Relaxed crystal structures

Na3Ag3As2 (R-3m), relaxed in HSE06:
{"group": "R-3m", "cell": {"a": 5.683, "c": 20.404}, "sites": [["Na", "3a", 0, 0, 0], ["Na", "6c", 0, 0, 0.4062], ["Ag", "9d", 0.5, 0, 0.5], ["As", "6c", 0, 0, 0.263]]}

Na3AgO (Pm-3m), relaxed in HSE06:
{"group": "Pm-3m", "cell": {"a": 4.632}, "sites": [["Ag", "1a", 0, 0, 0], ["O", "1b", 0.5, 0.5, 0.5], ["Na", "3c", 0, 0.5, 0.5]]}

Na3As (P63cm), relaxed in HSE06:
{"group": "P6_3cm", "cell": {"a": 8.761, "c": 8.978}, "sites": [["Na", "2a", 0, 0, 0.295], ["Na", "4b", "1/3", "2/3", 0.2339], ["Na", "6c", 0.3026, 0, 0.0862], ["Na", "6c", 0.3601, 0, 0.4241], ["As", "6c", 0.3307, 0, 0.7551]]}

KNa2As (Fm-3m), relaxed in HSE06:
{"group": "Fm-3m", "cell": {"a": 7.363}, "sites": [["As", "4a", 0, 0, 0], ["K", "4b", 0.5, 0.5, 0.5], ["Na", "8c", 0.25, 0.25, 0.25]]}

KNa2As (Pmmn), relaxed in HSEsol:
{"group": "Pmmn", "origin": 2, "cell": {"a": 5.015, "b": 6.526, "c": 7.108}, "sites": [["K", "2a", 0.25, 0.25, 0.0637], ["Na", "4e", 0.25, 0.0218, 0.6173], ["As", "2b", 0.25, 0.75, 0.2794]]}

K2NaAs (P63/mmc), relaxed in HSE06:
{"group": "P6_3/mmc", "cell": {"a": 5.339, "c": 10.567}, "sites": [["Na", "2b", 0, 0, 0.25], ["As", "2c", "1/3", "2/3", 0.25], ["K", "4f", "1/3", "2/3", 0.5861]]}

Na3As (P63/m), relaxed in HSE06:
{"group": "P6_3/m", "cell": {"a": 7.666, "c": 4.774}, "sites": [["As", "2c", "1/3", "2/3", 0.25], ["Na", "6h", 0.4252, 0.3354, 0.25]]}

K2NaAs (Cmcm), relaxed in HSE06:
{"group": "Cmcm", "cell": {"a": 10.125, "b": 8.778, "c": 6.18}, "sites": [["Na", "4a", 0, 0, 0], ["As", "4c", 0, 0.2701, 0.25], ["K", "8g", 0.1672, 0.6306, 0.25]]}

NaZnAs (P4/nmm), relaxed in HSE06:
{"group": "P4/nmm", "origin": 2, "cell": {"a": 4.17, "c": 7.077}, "sites": [["Zn", "2a", 0.75, 0.25, 0], ["As", "2c", 0.25, 0.25, 0.2168], ["Na", "2c", 0.25, 0.25, 0.6463]]}

Sr5AgAs3 (P63/mcm), relaxed in HSE06:
{"group": "P6_3/mcm", "cell": {"a": 9.155, "c": 7.496}, "sites": [["Sr", "4d", "1/3", "2/3", 0], ["Sr", "6g", 0.2712, 0, 0.25], ["As", "6g", 0.6113, 0, 0.25], ["Ag", "2b", 0, 0, 0]]}

Na2LiAs (P63/mmc), relaxed in HSE06:
{"group": "P6_3/mmc", "cell": {"a": 4.665, "c": 9.143}, "sites": [["Li", "2b", 0, 0, 0.25], ["As", "2c", "1/3", "2/3", 0.25], ["Na", "4f", "1/3", "2/3", 0.5863]]}
